Relaxed structures from a DFT study of an O vacancy holding one H in amorphous In-Zn oxide (In:Zn = 1:3)

They can include metastable forms and reference structures, such as a clean host or a free molecule. Learned potentials proposed many of the starting structures, and made any amorphous part.

A periodic cell (HIn18O80Zn54, charge +1), relaxed in r2SCAN:
153
Lattice="12.2725 0 0 0 12.2725 0 0 0 12.2725" pbc="T T T"
Zn 2.142 0.521 0.109
O 9.974 6.305 0.094
O 0.18 9.152 0.095
Zn 2.315 9.334 0.22
O 6.954 1.813 0.277
Zn 3.246 3.158 0.404
Zn 9.556 8.209 0.449
In 9.028 1.572 0.513
O 4.643 6.818 0.513
O 0.139 12.215 0.458
O 9.415 10.246 0.575
Zn 5.419 5.027 0.671
O 10.909 2.471 0.943
In 10.535 4.51 0.931
O 0.375 4.55 1.171
O 7.256 5.469 1.265
O 1.881 7.517 1.29
Zn 5.234 11.072 1.407
O 2.074 1.953 1.523
O 3.874 9.649 1.503
Zn 7.19 7.397 1.647
Zn 5.801 2.262 1.789
O 4.51 3.714 1.816
Zn 0.007 8.624 1.951
O 8.931 0.441 2.23
Zn 0.349 2.707 2.235
Zn 1.062 5.916 2.334
In 3.789 7.512 2.35
O 7.061 10.632 2.271
O 5.078 0.466 2.41
O 8.873 8.184 2.382
Zn 0.254 11.85 2.415
Zn 9.323 10.587 2.511
Zn 3.223 1.077 2.885
O 9.853 4.811 2.885
O 11.487 10.212 2.868
Zn 7.136 0.308 2.974
Zn 7.833 4.523 2.963
O 2.807 5.778 3.147
O 5.826 7.613 3.113
O 7.123 2.754 3.197
O 11.991 7.15 3.203
O 11.943 1.19 3.269
Zn 3.239 10.241 3.254
O 2.09 11.745 3.279
In 9.826 6.854 3.689
Zn 10.067 0.859 3.75
In 3.693 4.116 3.844
In 6.602 9.421 3.828
O 2.777 8.457 3.97
O 0.379 3.667 4.31
O 3.951 2.101 4.425
O 7.941 5.969 4.38
Zn 10.721 3.98 4.455
O 9.382 11.303 4.456
Zn 1.063 7.821 4.571
O 4.777 10.174 4.595
Zn 6.084 6.396 4.702
O 6.708 0.387 4.882
O 5.423 4.602 4.933
Zn 4.883 12.104 5.034
Zn 0.042 1.805 5.138
In 6.229 2.573 5.09
In 11.091 10.271 5.095
O 10.227 2.203 5.184
Zn 1.592 11.476 5.18
O 10.246 8.256 5.282
O 0.795 9.585 5.533
Zn 3.764 8.594 5.579
O 7.517 9.467 5.688
O 12.08 12.082 5.653
O 10.232 5.323 5.81
O 2.9 4.231 5.92
Zn 1.02 4.704 5.862
Zn 7.991 11.469 5.863
O 3.214 12.235 6.023
O 0.923 6.659 6.117
Zn 8.229 5.223 6.199
O 5.128 7.315 6.205
Zn 11.369 7.006 6.301
O 7.687 3.266 6.541
In 3.196 2.215 6.572
Zn 4.132 5.481 6.761
O 5.257 1.776 6.921
O 1.11 1.889 6.902
Zn 6.01 8.977 6.875
In 9.31 1.973 7.005
In 8.967 8.468 6.985
O 3.271 9.128 7.412
Zn 1.224 9.357 7.384
Zn 0.105 0.195 7.52
O 8.196 0.226 7.542
O 5.736 10.827 7.537
O 10.137 10.128 7.553
O 0.202 4.56 7.781
Zn 10.622 5.095 7.771
In 3.617 11.195 7.782
O 10.333 7.09 8.021
Zn 6.303 3.042 8.05
O 5.386 4.677 8.074
O 1.499 11.211 8.146
Zn 6.239 0.452 8.154
O 10.823 1.152 8.265
O 2.927 6.086 8.425
In 6.906 6.214 8.45
Zn 0.974 6.295 8.443
O 7.334 8.41 8.362
O 9.525 3.651 8.564
H 8.679 4.105 8.705
In 0.792 2.805 8.821
O 2.967 3.018 8.771
O 0.609 8.27 8.797
Zn 11.113 9.111 8.97
In 3.641 7.931 9.141
In 9.631 11.78 9.099
Zn 6.498 10.172 9.245
O 4.378 0.023 9.374
O 6.674 1.854 9.58
In 4.054 4.733 9.745
O 5.272 6.697 9.801
Zn 3.252 1.523 9.94
O 11.504 10.924 9.892
Zn 1.136 11.471 10.034
O 8.349 6.266 10.063
O 4.963 9.339 10.096
O 8.152 10.569 10.097
Zn 10.046 2.718 10.218
Zn 8.32 8.402 10.203
O 1.274 1.156 10.288
Zn 10.376 6.525 10.296
O 0.016 6.141 10.365
O 11.91 3.249 10.557
O 10.213 8.489 10.665
Zn 0.55 7.967 10.826
O 2.54 8.024 10.926
Zn 4.239 10.928 10.896
O 9.929 0.854 10.986
Zn 7.057 3.16 11.036
Zn 5.724 0.952 11.249
O 5.491 4.188 11.196
Zn 5.587 7.832 11.363
O 2.646 4.648 11.465
Zn 0.664 4.674 11.455
O 2.428 11.043 11.484
O 8.902 3.613 11.618
Zn 11.925 1.542 11.659
O 3.884 1.509 11.769
Zn 8.156 5.54 11.818
In 11.159 10.737 11.912
O 5.902 11.367 11.876
Zn 2.788 6.485 12.094
O 7.343 8.364 12.075
Zn 7.605 10.438 12.086

A periodic cell (HIn18O80Zn54, charge +1), relaxed in HSE06:
153
Lattice="12.2725 0 0 0 12.2725 0 0 0 12.2725" pbc="T T T"
Zn 2.138 0.535 0.077
O 9.984 6.287 0.106
O 0.204 9.134 0.094
Zn 2.336 9.333 0.21
O 6.955 1.826 0.264
Zn 3.254 3.154 0.405
Zn 9.533 8.203 0.448
O 0.131 12.219 0.443
In 9.015 1.586 0.497
O 4.647 6.834 0.528
O 9.412 10.265 0.574
Zn 5.42 5.04 0.672
O 10.882 2.488 0.917
In 10.537 4.518 0.961
O 0.367 4.543 1.173
O 7.249 5.482 1.275
O 1.889 7.507 1.3
Zn 5.256 11.068 1.409
O 2.087 1.939 1.518
O 3.882 9.651 1.517
Zn 7.187 7.403 1.667
Zn 5.808 2.288 1.777
O 4.506 3.727 1.815
Zn 0.054 8.6 1.954
O 8.896 0.469 2.217
Zn 0.354 2.688 2.199
Zn 1.067 5.9 2.344
O 7.058 10.619 2.328
O 5.099 0.485 2.368
In 3.784 7.51 2.357
O 8.89 8.165 2.375
Zn 0.292 11.867 2.405
Zn 9.239 10.61 2.493
O 11.554 10.208 2.833
Zn 3.254 1.072 2.89
O 9.85 4.82 2.898
Zn 7.103 0.323 2.978
Zn 7.827 4.538 2.971
O 2.819 5.772 3.147
O 5.816 7.624 3.128
O 11.934 1.196 3.245
O 7.111 2.766 3.204
O 11.995 7.138 3.215
Zn 3.25 10.234 3.266
O 2.116 11.747 3.292
Zn 10.064 0.866 3.721
In 9.825 6.859 3.699
In 3.71 4.126 3.85
In 6.566 9.416 3.863
O 2.783 8.448 3.975
O 0.37 3.667 4.335
O 3.941 2.123 4.424
O 7.942 5.986 4.388
O 9.413 11.292 4.427
Zn 10.718 3.979 4.467
Zn 1.072 7.805 4.583
O 4.767 10.167 4.633
Zn 6.082 6.397 4.716
O 6.719 0.385 4.895
O 5.435 4.596 4.926
In 11.141 10.262 4.986
Zn 0.028 1.804 5.123
In 6.223 2.569 5.082
O 10.214 2.191 5.18
Zn 1.614 11.477 5.188
Zn 4.937 12.053 5.189
O 10.254 8.281 5.278
O 0.804 9.579 5.536
Zn 3.744 8.588 5.601
O 12.093 12.069 5.615
O 7.531 9.47 5.685
O 10.228 5.332 5.806
Zn 8.037 11.468 5.848
O 2.911 4.236 5.923
Zn 1.027 4.703 5.876
O 0.912 6.66 6.133
O 3.219 12.233 6.063
Zn 8.222 5.214 6.2
O 5.119 7.324 6.206
Zn 11.356 7.014 6.303
O 7.685 3.237 6.529
In 3.191 2.22 6.558
Zn 4.132 5.477 6.788
O 5.244 1.771 6.898
O 1.116 1.883 6.903
Zn 6.03 8.969 6.872
In 9.307 1.951 6.995
In 8.992 8.498 6.992
O 3.258 9.12 7.44
Zn 1.211 9.349 7.395
Zn 0.092 0.182 7.487
O 8.193 0.221 7.534
O 5.706 10.829 7.518
O 10.114 10.134 7.625
O 0.205 4.556 7.791
Zn 10.628 5.091 7.758
In 3.588 11.177 7.811
Zn 6.291 3.043 8.022
O 10.318 7.085 8.013
Zn 6.237 0.455 8.142
O 5.38 4.676 8.095
O 10.808 1.113 8.233
O 1.478 11.202 8.152
O 7.346 8.412 8.346
O 9.524 3.638 8.528
O 2.928 6.09 8.45
In 6.925 6.207 8.456
Zn 0.972 6.295 8.457
H 8.672 4.085 8.61
In 0.805 2.802 8.81
O 2.964 3.02 8.767
O 0.58 8.272 8.806
Zn 11.101 9.129 9.015
In 3.658 7.923 9.15
In 9.631 11.787 9.11
Zn 6.493 10.159 9.217
O 4.366 0.008 9.366
O 6.64 1.855 9.565
In 4.055 4.731 9.751
O 5.286 6.705 9.791
Zn 3.253 1.519 9.923
O 11.484 10.939 9.949
Zn 1.117 11.477 10.039
O 8.344 6.284 10.076
O 4.965 9.34 10.09
O 8.14 10.578 10.075
Zn 10.027 2.784 10.229
Zn 8.32 8.389 10.192
O 1.275 1.158 10.28
Zn 10.378 6.532 10.32
O 0.016 6.135 10.376
O 11.914 3.24 10.528
O 10.202 8.487 10.697
Zn 0.572 7.953 10.824
O 2.557 8.019 10.925
Zn 4.245 10.93 10.893
O 9.897 0.906 10.962
Zn 7.035 3.155 11.015
O 5.49 4.212 11.194
Zn 5.723 0.947 11.259
Zn 0.663 4.654 11.449
Zn 5.592 7.831 11.363
O 2.647 4.652 11.466
O 2.432 11.043 11.479
Zn 11.88 1.518 11.616
O 8.871 3.631 11.614
O 3.885 1.518 11.747
Zn 8.166 5.543 11.83
O 5.907 11.361 11.878
Zn 7.619 10.435 12.031
In 11.182 10.702 11.958
Zn 2.805 6.485 12.099
O 7.346 8.368 12.078

A periodic cell (HIn18O80Zn54, charge +1), relaxed in r2SCAN:
153
Lattice="12.2725 0 0 0 12.2725 0 0 0 12.2725" pbc="T T T"
Zn 7.564 10.458 0.041
Zn 2.053 0.554 0.089
O 9.865 6.377 0.124
O 0.254 9.094 0.084
O 6.938 1.758 0.217
Zn 2.338 9.327 0.232
Zn 3.2 3.169 0.436
O 12.262 12.173 0.396
In 9.002 1.564 0.492
Zn 5.325 4.966 0.621
O 4.688 6.826 0.639
Zn 9.338 8.129 0.713
O 9.449 10.077 0.684
O 10.834 2.506 0.947
In 10.375 4.534 0.94
O 0.223 4.592 1.161
O 7.18 5.36 1.21
O 1.903 7.504 1.35
Zn 5.17 11.054 1.429
O 1.998 1.97 1.5
O 3.886 9.582 1.501
Zn 5.707 2.02 1.725
Zn 6.999 7.229 1.69
O 4.574 3.601 1.798
Zn 0.146 8.601 1.964
O 9.108 0.339 2.158
Zn 0.266 2.725 2.172
O 7.027 10.661 2.205
Zn 1.087 5.858 2.319
Zn 0.249 11.845 2.356
O 4.915 0.343 2.549
In 3.807 7.474 2.505
Zn 9.64 10.67 2.534
O 8.637 8.009 2.634
Zn 7.526 4.247 2.802
Zn 3.127 1.165 2.906
O 9.522 4.795 2.885
O 11.579 10.164 2.894
Zn 7.331 0.24 2.999
O 2.864 5.637 2.983
O 7.193 2.336 3.06
O 11.971 1.19 3.246
O 12.026 7.099 3.188
Zn 3.222 10.235 3.225
O 2.079 11.756 3.247
O 5.896 7.512 3.28
In 9.974 6.813 3.692
Zn 10.118 0.849 3.773
In 6.765 9.359 3.772
In 3.998 4.253 3.876
O 2.683 8.517 3.957
O 0.297 3.695 4.265
Zn 10.644 3.931 4.326
O 6.137 4.54 4.299
O 4.074 2.185 4.387
O 4.849 10.037 4.537
O 9.425 11.306 4.467
Zn 1.033 7.845 4.636
Zn 4.863 12.002 4.72
O 6.731 0.248 4.885
In 6.3 2.377 5.008
Zn 6.141 6.382 5.033
Zn 0.061 1.819 5.112
Zn 1.587 11.439 5.135
O 10.222 2.212 5.181
O 10.283 8.212 5.281
In 11.052 10.255 5.296
O 10.087 5.44 5.466
O 4.337 6.696 5.477
Zn 3.832 8.534 5.566
O 0.774 9.597 5.584
O 12.099 12.102 5.63
O 7.517 9.51 5.716
O 2.979 4.179 5.847
Zn 1.059 4.66 5.786
Zn 8.056 11.455 5.927
O 3.279 12.214 5.913
O 0.89 6.597 6.103
Zn 8.39 4.886 6.207
Zn 11.321 6.857 6.323
In 3.247 2.18 6.503
O 7.664 3.162 6.452
O 7.517 6.561 6.497
O 1.173 1.909 6.848
O 5.295 1.86 6.913
Zn 3.819 5.576 6.902
In 8.904 8.313 6.927
Zn 6.081 9.176 6.986
In 9.421 2.039 7.081
H 5.3 7.858 7.403
O 3.259 9.194 7.38
Zn 1.265 9.401 7.417
O 10.136 10.058 7.412
Zn 0.181 0.195 7.484
O 8.306 0.273 7.565
O 0.177 4.546 7.73
O 5.818 10.97 7.674
In 3.671 11.267 7.737
Zn 6.319 3.179 8.023
O 5.454 4.868 8.036
O 10.286 6.948 7.997
Zn 6.331 0.556 8.092
Zn 10.614 5.034 8.086
O 1.552 11.256 8.166
O 10.972 1.17 8.262
O 9.391 3.673 8.442
Zn 0.906 6.303 8.422
O 2.857 6.129 8.524
O 7.493 8.566 8.529
In 6.723 6.506 8.596
In 0.738 2.78 8.792
O 2.951 3.081 8.78
O 0.574 8.278 8.773
Zn 11.107 9.19 8.867
In 3.652 8.02 9.136
In 9.648 11.916 9.192
O 4.283 0.058 9.416
Zn 6.547 10.289 9.404
O 6.617 1.905 9.528
In 4.029 4.749 9.765
O 11.484 10.986 9.868
Zn 3.222 1.593 9.963
O 5.137 6.731 9.982
Zn 1.124 11.517 10.043
Zn 9.935 2.951 10.139
O 8.277 6.378 10.051
O 4.982 9.388 10.149
O 1.252 1.199 10.321
O 12.216 6.134 10.346
Zn 10.32 6.628 10.344
Zn 8.392 8.568 10.313
O 8.195 10.717 10.284
O 11.858 3.28 10.528
O 10.307 8.592 10.585
Zn 0.567 7.941 10.787
O 9.857 1.045 10.892
O 2.553 8.031 10.935
Zn 4.179 10.967 10.912
Zn 7.057 3.137 11.002
O 5.503 4.194 11.139
Zn 5.683 0.936 11.159
Zn 0.619 4.675 11.459
O 2.621 4.684 11.524
Zn 5.515 7.942 11.483
O 2.378 11.066 11.523
Zn 11.799 1.526 11.583
O 8.854 3.699 11.651
Zn 8.043 5.575 11.749
O 3.872 1.533 11.798
In 11.137 10.529 11.857
O 5.854 11.382 11.905
Zn 2.822 6.521 12.155
O 7.324 8.365 12.179

A periodic cell (HIn18O80Zn54, charge +1), relaxed in HSE06:
153
Lattice="12.2725 0 0 0 12.2725 0 0 0 12.2725" pbc="T T T"
Zn 7.58 10.449 0.014
Zn 2.053 0.557 0.063
O 9.88 6.354 0.097
O 0.253 9.091 0.08
O 6.951 1.755 0.231
Zn 2.344 9.322 0.216
Zn 3.213 3.165 0.425
O 12.267 12.179 0.389
In 9.007 1.568 0.501
Zn 5.338 4.979 0.626
O 4.687 6.834 0.648
Zn 9.362 8.126 0.675
O 9.46 10.09 0.666
O 10.826 2.518 0.93
In 10.379 4.537 0.944
O 0.218 4.593 1.16
O 7.185 5.373 1.217
O 1.911 7.503 1.343
Zn 5.19 11.049 1.432
O 2 1.967 1.485
O 3.887 9.587 1.506
Zn 5.709 2.023 1.737
Zn 7.041 7.241 1.718
O 4.576 3.603 1.794
Zn 0.145 8.602 1.962
O 9.105 0.346 2.161
Zn 0.265 2.712 2.152
O 7.033 10.649 2.244
Zn 1.102 5.861 2.307
Zn 0.243 11.85 2.36
O 4.915 0.339 2.55
In 3.804 7.476 2.498
Zn 9.626 10.657 2.531
O 8.706 7.972 2.586
Zn 7.529 4.249 2.803
Zn 3.122 1.156 2.891
O 9.534 4.786 2.879
O 11.573 10.168 2.88
Zn 7.338 0.24 3.015
O 2.883 5.64 2.99
O 7.185 2.342 3.075
O 11.964 1.197 3.245
O 12.035 7.097 3.182
Zn 3.205 10.226 3.219
O 5.902 7.538 3.283
O 2.076 11.754 3.256
In 9.995 6.802 3.684
Zn 10.126 0.831 3.787
In 6.686 9.393 3.809
In 4.005 4.244 3.865
O 2.677 8.504 3.947
O 0.292 3.688 4.291
Zn 10.64 3.921 4.337
O 6.126 4.541 4.3
O 4.074 2.186 4.378
O 9.43 11.297 4.475
Zn 1.023 7.847 4.639
O 4.806 10.061 4.56
Zn 4.851 12.029 4.723
O 6.727 0.256 4.896
In 6.303 2.384 5.012
Zn 6.133 6.383 5.033
Zn 0.044 1.825 5.12
Zn 1.575 11.446 5.139
O 10.206 2.205 5.195
O 10.275 8.203 5.267
In 11.045 10.248 5.308
O 10.075 5.438 5.455
O 4.348 6.717 5.509
Zn 3.795 8.533 5.575
O 0.763 9.601 5.584
O 12.09 12.105 5.631
O 7.503 9.498 5.712
O 2.996 4.174 5.839
Zn 1.075 4.67 5.788
Zn 8.056 11.446 5.931
O 3.268 12.231 5.927
O 0.876 6.602 6.106
Zn 8.39 4.888 6.226
Zn 11.306 6.856 6.32
In 3.244 2.18 6.48
O 7.659 3.158 6.455
O 7.509 6.559 6.508
O 1.183 1.914 6.875
O 5.282 1.871 6.901
Zn 3.836 5.563 6.911
In 8.903 8.293 6.914
Zn 6.09 9.174 7.012
In 9.405 2.022 7.083
H 5.285 7.851 7.44
O 3.257 9.199 7.399
Zn 1.264 9.407 7.422
O 10.135 10.019 7.382
Zn 0.166 0.209 7.485
O 8.295 0.266 7.574
O 0.212 4.548 7.736
O 5.8 10.97 7.679
In 3.658 11.265 7.731
Zn 6.306 3.177 8.02
O 10.27 6.91 7.99
Zn 6.317 0.56 8.078
O 5.463 4.873 8.058
Zn 10.648 5.002 8.064
O 1.541 11.261 8.161
O 10.928 1.133 8.259
O 9.408 3.658 8.424
Zn 0.921 6.319 8.424
O 2.873 6.138 8.532
O 7.5 8.566 8.517
In 6.718 6.514 8.6
In 0.793 2.81 8.803
O 2.97 3.098 8.802
O 0.545 8.29 8.766
Zn 11.085 9.208 8.879
In 3.675 8.017 9.137
In 9.629 11.94 9.222
O 4.268 0.043 9.401
Zn 6.541 10.287 9.399
O 6.597 1.9 9.531
In 4.039 4.762 9.776
O 11.459 10.995 9.887
Zn 3.237 1.585 9.956
O 8.259 6.378 10.043
O 5.143 6.731 9.989
Zn 1.116 11.521 10.035
Zn 9.941 2.963 10.139
O 4.986 9.383 10.156
O 1.259 1.203 10.314
O 12.223 6.135 10.339
Zn 10.321 6.63 10.319
Zn 8.389 8.554 10.3
O 8.191 10.724 10.268
O 11.873 3.278 10.505
O 10.297 8.584 10.589
Zn 0.569 7.945 10.774
O 9.844 1.056 10.904
O 2.555 8.033 10.917
Zn 4.182 10.97 10.902
Zn 7.047 3.127 11.01
O 5.503 4.2 11.145
Zn 5.696 0.93 11.175
Zn 0.621 4.68 11.456
O 2.626 4.69 11.524
Zn 5.526 7.939 11.492
O 2.378 11.061 11.511
Zn 11.791 1.523 11.562
O 8.846 3.698 11.645
Zn 8.06 5.575 11.749
O 3.88 1.525 11.79
In 11.155 10.536 11.873
O 5.86 11.374 11.908
Zn 2.84 6.532 12.144
O 7.338 8.366 12.17
